Relaxed surfaces of PdCu3N (Pm-3m)

Miller indices refer to the conventional cell with roughly a = 3.9 Å. A slab's termination, or an adsorbate's site, needn't be the most stable one. Unless it was free, the lattice is the bulk crystal's, which may come from another functional.

A (100) slab (6 Cu, 2 N and 2 Pd atoms), relaxed in RPBE with the first 5 atoms held:
10
Lattice="3.9258 0 0 0 3.9258 0 0 0 20.1687" pbc="T T F"
Pd 0 0 5.936
Cu 1.963 1.963 5.896
Cu 1.963 0 7.853
Cu 0 1.963 7.853
N 1.963 1.963 7.853
Pd 0 0 9.811
Cu 1.963 1.963 9.833
Cu 1.963 0 11.754
Cu 0 1.963 11.754
N 1.963 1.963 11.801

A (100) slab (6 Cu, 2 N and 2 Pd atoms), relaxed in RPBE with the first 5 atoms held:
10
Lattice="3.9258 0 0 0 3.9258 0 0 0 20.1687" pbc="T T F"
Cu 1.963 0 5.92
Cu 0 1.963 5.92
N 1.963 1.963 5.882
Pd 0 0 7.853
Cu 1.963 1.963 7.853
N 1.963 1.963 9.806
Cu 1.963 0 9.862
Cu 0 1.963 9.862
Pd 0 0 11.764
Cu 1.963 1.963 11.781

A (100) slab with O added as an adsorbate (12 Cu, 4 N, 1 O and 4 Pd atoms), relaxed in RPBE with the first 10 atoms held:
21
Lattice="3.9258 3.9258 0 -3.9258 3.9258 0 0 0 20.1687" pbc="T T F"
N -1.963 1.963 5.882
Cu 0 1.963 5.92
N 1.963 1.963 5.882
Cu -1.963 3.926 5.92
Cu 1.963 3.926 5.92
Cu 0 5.889 5.92
Pd 0 0 7.853
Cu -1.963 1.963 7.853
Cu 1.963 1.963 7.853
Pd 0 3.926 7.853
Cu 1.927 3.926 9.652
Cu -1.948 3.926 9.777
Cu 0.025 1.935 9.891
N -1.945 1.986 9.859
N -1.945 5.865 9.859
Cu 0.025 5.916 9.891
Pd -0.261 3.926 11.737
Cu 2.129 2.53 11.754
Cu 2.129 5.322 11.754
Pd -3.299 3.926 12.001
O 2.613 3.926 12.938

A (100) slab with O added as an adsorbate (12 Cu, 4 N, 1 O and 4 Pd atoms), relaxed in RPBE with the first 10 atoms held:
21
Lattice="3.9258 3.9258 0 -3.9258 3.9258 0 0 0 20.1687" pbc="T T F"
N -1.963 1.963 5.882
Cu 0 1.963 5.92
N 1.963 1.963 5.882
Cu -1.963 3.926 5.92
Cu 1.963 3.926 5.92
Cu 0 5.889 5.92
Pd 0 0 7.853
Cu -1.963 1.963 7.853
Cu 1.963 1.963 7.853
Pd 0 3.926 7.853
Cu 0 1.963 9.643
Cu 0 5.889 9.8
Cu -1.963 3.926 9.875
Cu 1.963 3.926 9.875
N -1.924 5.889 9.853
N 1.924 5.889 9.853
Cu -1.417 1.963 11.73
Cu 1.417 1.963 11.73
Pd 0 4.248 11.823
Pd 0 7.529 11.823
O 0 1.963 12.963

A (100) slab (12 Cu, 4 N and 4 Pd atoms), relaxed in RPBE with the first 10 atoms held:
20
Lattice="3.9258 3.9258 0 -3.9258 3.9258 0 0 0 20.1687" pbc="T T F"
N -1.963 1.963 5.882
Cu 0 1.963 5.92
N 1.963 1.963 5.882
Cu -1.963 3.926 5.92
Cu 1.963 3.926 5.92
Cu 0 5.889 5.92
Pd 0 0 7.853
Cu -1.963 1.963 7.853
Cu 1.963 1.963 7.853
Pd 0 3.926 7.853
N -1.959 1.964 9.805
N -1.959 5.887 9.805
Cu 0.004 1.963 9.865
Cu -1.959 3.926 9.865
Cu 1.968 3.926 9.862
Cu 0.004 5.889 9.865
Cu 1.971 1.988 11.78
Pd -3.905 3.926 11.774
Pd -0.006 3.926 11.772
Cu 1.971 5.863 11.78

A (100) slab with CO added as an adsorbate (1 C, 12 Cu, 4 N, 1 O and 4 Pd atoms), relaxed in RPBE with the first 10 atoms held:
22
Lattice="3.9258 3.9258 0 -3.9258 3.9258 0 0 0 20.1687" pbc="T T F"
N -1.963 1.963 5.882
Cu 0 1.963 5.92
N 1.963 1.963 5.882
Cu -1.963 3.926 5.92
Cu 1.963 3.926 5.92
Cu 0 5.889 5.92
Pd 0 0 7.853
Cu -1.963 1.963 7.853
Cu 1.963 1.963 7.853
Pd 0 3.926 7.853
Cu -0.011 1.961 9.835
N 1.962 1.962 9.818
Cu -1.964 3.915 9.835
N 1.957 5.883 9.794
Cu 1.974 3.917 9.874
Cu -0.009 5.9 9.874
Pd -0.004 3.922 11.732
Cu 1.838 1.838 11.801
Cu 1.916 5.842 11.77
Pd 3.91 3.91 11.95
C 1.025 1.025 13.358
O 1.003 1.003 14.53

A (100) slab with CO added as an adsorbate (1 C, 12 Cu, 4 N, 1 O and 4 Pd atoms), relaxed in RPBE with the first 10 atoms held:
22
Lattice="3.9258 3.9258 0 -3.9258 3.9258 0 0 0 20.1687" pbc="T T F"
N -1.963 1.963 5.882
Cu 0 1.963 5.92
N 1.963 1.963 5.882
Cu -1.963 3.926 5.92
Cu 1.963 3.926 5.92
Cu 0 5.889 5.92
Pd 0 0 7.853
Cu -1.963 1.963 7.853
Cu 1.963 1.963 7.853
Pd 0 3.926 7.853
Cu -0.023 1.963 9.779
N 1.957 1.963 9.788
Cu -0.027 5.889 9.843
N 1.938 5.889 9.818
Cu -1.97 3.925 9.907
Cu 1.956 3.927 9.907
Cu -1.841 5.889 11.813
Cu 1.629 5.889 11.801
Pd -0.029 0.337 11.956
Pd -0.029 3.589 11.956
C 0.607 1.963 13.184
O 0.484 1.963 14.364

A (100) slab with CO added as an adsorbate (1 C, 12 Cu, 4 N, 1 O and 4 Pd atoms), relaxed in RPBE with the first 10 atoms held:
22
Lattice="3.9258 3.9258 0 -3.9258 3.9258 0 0 0 20.1687" pbc="T T F"
N -1.963 1.963 5.882
Cu 0 1.963 5.92
N 1.963 1.963 5.882
Cu -1.963 3.926 5.92
Cu 1.963 3.926 5.92
Cu 0 5.889 5.92
Pd 0 0 7.853
Cu -1.963 1.963 7.853
Cu 1.963 1.963 7.853
Pd 0 3.926 7.853
N -1.963 1.964 9.804
N 1.963 1.964 9.804
Cu 0 1.941 9.871
Cu -1.984 3.927 9.871
Cu 1.984 3.927 9.871
Cu 0 5.91 9.871
Pd 0 3.926 11.728
Cu -1.964 1.964 11.776
Cu 1.964 1.964 11.776
Pd 0 0.003 11.942
C 0 7.837 13.84
O 0 7.825 14.996

A (100) slab (12 Cu, 4 N and 4 Pd atoms), relaxed in r2SCAN with the first 10 atoms held:
20
Lattice="3.8434 0 0 0 3.8434 0 0 0 27.732" pbc="T T F"
Pd 0 0 10.983
Cu 1.922 1.922 10.983
Cu 1.922 0 12.905
Cu 0 1.922 12.905
N 1.922 1.922 12.905
Pd 0 0 14.827
Cu 1.922 1.922 14.827
Cu 1.922 0 16.749
Cu 0 1.922 16.749
N 1.922 1.922 16.749
Cu 1.922 1.922 7.132
Pd 0 0 7.182
Cu 1.922 0 9.034
Cu 0 1.922 9.034
N 1.922 1.922 9.079
Pd 0 0 18.654
Cu 1.922 1.922 18.688
Cu 1.922 0 20.562
Cu 0 1.922 20.562
N 1.922 1.922 20.601

A (111) slab (36 Cu, 12 N and 12 Pd atoms), relaxed in r2SCAN:
60
Lattice="5.4354 0 0 0 9.4144 0 0 0 27.594" pbc="T T F"
N 0 9.396 7.4
Cu 1.357 0.797 8.242
Cu 4.078 0.797 8.242
Cu 0 7.806 8.227
Pd 2.718 7.847 8.343
Pd 0 3.152 8.352
Cu 2.718 3.318 8.377
Cu 1.497 5.418 8.366
Cu 3.938 5.418 8.366
N 2.718 1.611 9.295
N 0 6.233 9.285
Cu 2.718 0.03 10.45
Cu 1.366 2.349 10.469
Cu 4.07 2.349 10.469
Cu 0 4.706 10.466
Cu 1.34 7.053 10.451
Cu 4.095 7.053 10.451
Pd 0 9.408 10.476
Pd 2.718 4.715 10.591
N 0 3.137 11.592
N 2.718 7.848 11.569
Cu 0 1.564 12.684
Pd 2.718 1.572 12.678
Cu 1.35 3.917 12.714
Cu 4.085 3.917 12.714
Pd 0 6.272 12.674
Cu 2.718 6.297 12.706
Cu 1.362 8.629 12.677
Cu 4.073 8.629 12.677
N 2.718 4.718 13.805
N 0 9.404 13.789
Cu 1.368 0.79 14.88
Cu 4.068 0.79 14.88
Pd 0 3.135 14.916
Cu 2.718 3.143 14.91
Cu 1.355 5.493 14.918
Cu 4.08 5.493 14.918
Cu 0 7.825 14.888
Pd 2.718 7.85 14.92
N 2.718 1.57 16.002
N 0 6.273 16.025
Pd 0 9.407 17.003
Cu 2.718 0.001 17.128
Cu 1.352 2.358 17.125
Cu 4.083 2.358 17.125
Cu 0 4.677 17.144
Pd 2.718 4.713 17.118
Cu 1.378 7.068 17.143
Cu 4.058 7.068 17.143
N 0 3.096 18.299
N 2.718 7.889 18.309
Cu 0 1.389 19.217
Pd 2.718 1.556 19.242
Cu 1.22 8.704 19.229
Cu 4.215 8.704 19.229
Pd 0 6.275 19.251
Cu 1.36 3.91 19.352
Cu 4.075 3.91 19.352
Cu 2.718 6.316 19.367
N 2.718 4.726 20.194

A (110) slab (36 Cu, 12 N and 12 Pd atoms), relaxed in r2SCAN:
60
Lattice="5.4354 0 0 0 7.6869 0 0 0 30.5863" pbc="T T F"
Cu 1.19 5.765 7.336
Cu 4.245 5.765 7.336
Cu 2.718 0.056 8.442
Cu 2.718 3.787 8.442
N 2.718 5.765 8.448
Pd 0 0.005 8.597
N 2.718 1.922 8.56
Pd 0 3.838 8.597
Cu 1.371 1.922 9.84
Cu 4.065 1.922 9.84
Cu 1.382 5.765 9.866
Cu 4.053 5.765 9.866
Cu 0 0.002 11.249
Pd 2.718 0.001 11.214
N 0 1.922 11.198
Cu 0 3.841 11.249
Pd 2.718 3.842 11.214
N 0 5.765 11.235
Cu 1.355 1.922 12.568
Cu 4.081 1.922 12.568
Cu 1.36 5.765 12.584
Cu 4.076 5.765 12.584
Cu 2.718 0.001 13.93
N 2.718 1.922 13.927
Pd 0 3.845 13.945
Cu 2.718 3.843 13.93
N 2.718 5.765 13.945
Pd 0 7.685 13.945
Cu 1.36 1.922 15.286
Cu 4.076 1.922 15.286
Cu 1.358 5.765 15.3
Cu 4.078 5.765 15.3
Pd 2.718 0.002 16.641
N 0 1.922 16.641
Pd 2.718 3.842 16.641
Cu 0 -0.001 16.656
Cu 0 3.844 16.656
N 0 5.765 16.66
Cu 1.358 1.922 18.003
Cu 4.078 1.922 18.003
Cu 1.363 5.765 18.019
Cu 4.072 5.765 18.019
Cu 2.718 3.846 19.337
Cu 2.718 7.684 19.337
N 2.718 1.922 19.351
Pd 0 3.845 19.373
N 2.718 5.765 19.389
Pd 0 7.686 19.373
Cu 1.336 1.922 20.721
Cu 4.1 1.922 20.721
Cu 1.347 5.765 20.746
Cu 4.088 5.765 20.746
Pd 2.718 3.849 21.989
N 0 5.765 22.027
Pd 2.718 7.682 21.989
N 0 1.922 22.138
Cu 0 3.9 22.144
Cu 0 7.631 22.144
Cu 1.528 1.922 23.25
Cu 3.908 1.922 23.25

A (310) slab (54 Cu, 18 N and 18 Pd atoms), relaxed in r2SCAN:
90
Lattice="7.6869 0 0 0 12.154 0 0 0 25.2186" pbc="T T F"
Cu 5.765 6.116 7.327
Cu 1.922 0.631 7.424
N 1.922 10.9 7.709
N 5.765 10.856 7.8
Cu 3.874 10.977 7.774
Cu 7.657 10.977 7.774
Pd 0.061 4.652 7.892
Pd 3.783 4.652 7.892
Cu 1.922 2.897 8.381
Cu 5.765 3.075 8.393
Cu 1.922 9.129 8.368
Cu 5.765 9.098 8.35
Pd 3.909 1.279 8.931
Pd 7.621 1.279 8.931
Cu 0.022 7.224 8.868
Cu 3.822 7.224 8.868
N 5.765 7.265 8.859
N 1.922 7.318 8.951
Cu 1.922 5.505 9.543
Cu 1.922 11.494 9.538
Cu 5.765 11.55 9.519
Cu 5.765 5.46 9.636
Cu 0.003 3.629 10.249
Cu 3.84 3.629 10.249
N 1.922 3.697 10.22
Pd 3.856 9.672 10.164
Pd 7.674 9.672 10.164
N 5.765 3.658 10.29
Cu 5.765 7.859 10.737
Cu 1.922 1.828 10.758
Cu 5.765 1.82 10.784
Cu 1.922 7.891 10.779
N 1.922 12.141 11.337
Pd 0.009 6.084 11.423
Pd 3.835 6.084 11.423
Cu 3.845 12.141 11.351
Cu 7.685 12.141 11.351
N 5.765 12.151 11.354
Cu 1.922 4.274 12.035
Cu 1.922 10.323 11.983
Cu 5.765 10.318 11.962
Cu 5.765 4.267 12.074
Pd 0 2.431 12.609
Pd 3.843 2.431 12.609
Cu 0 8.508 12.609
N 1.922 8.514 12.631
Cu 3.843 8.508 12.609
N 5.765 8.501 12.588
Cu 1.922 0.595 13.145
Cu 5.765 0.588 13.184
Cu 5.765 6.693 13.235
Cu 1.922 6.698 13.256
Pd 3.852 10.932 13.796
Pd 7.678 10.932 13.796
Cu 0.002 4.875 13.868
N 1.922 4.864 13.865
Cu 3.842 4.875 13.868
N 5.765 4.875 13.882
Cu 1.922 3.041 14.435
Cu 5.765 9.124 14.439
Cu 5.765 3.034 14.46
Cu 1.922 9.156 14.482
N 1.922 1.204 14.929
Cu 3.847 1.232 14.97
N 5.765 1.164 14.999
Cu 7.684 1.232 14.97
Pd 0.013 7.344 15.055
Pd 3.831 7.344 15.055
Cu 1.922 11.555 15.582
Cu 1.922 5.466 15.699
Cu 5.765 5.522 15.681
Cu 5.765 11.51 15.676
Pd 0.066 3.583 16.288
Pd 3.777 3.583 16.288
N 5.765 9.698 16.268
N 1.922 9.75 16.36
Cu 3.865 9.792 16.35
Cu 7.665 9.792 16.35
Cu 1.922 1.786 16.826
Cu 5.765 1.965 16.838
Cu 1.922 7.917 16.868
Cu 5.765 7.887 16.85
Pd 3.904 0.209 17.327
Pd 7.626 0.209 17.327
Cu 0.03 6.038 17.444
Cu 3.813 6.038 17.444
N 1.922 6.159 17.419
N 5.765 6.116 17.509
Cu 5.765 4.23 17.795
Cu 1.922 10.9 17.892
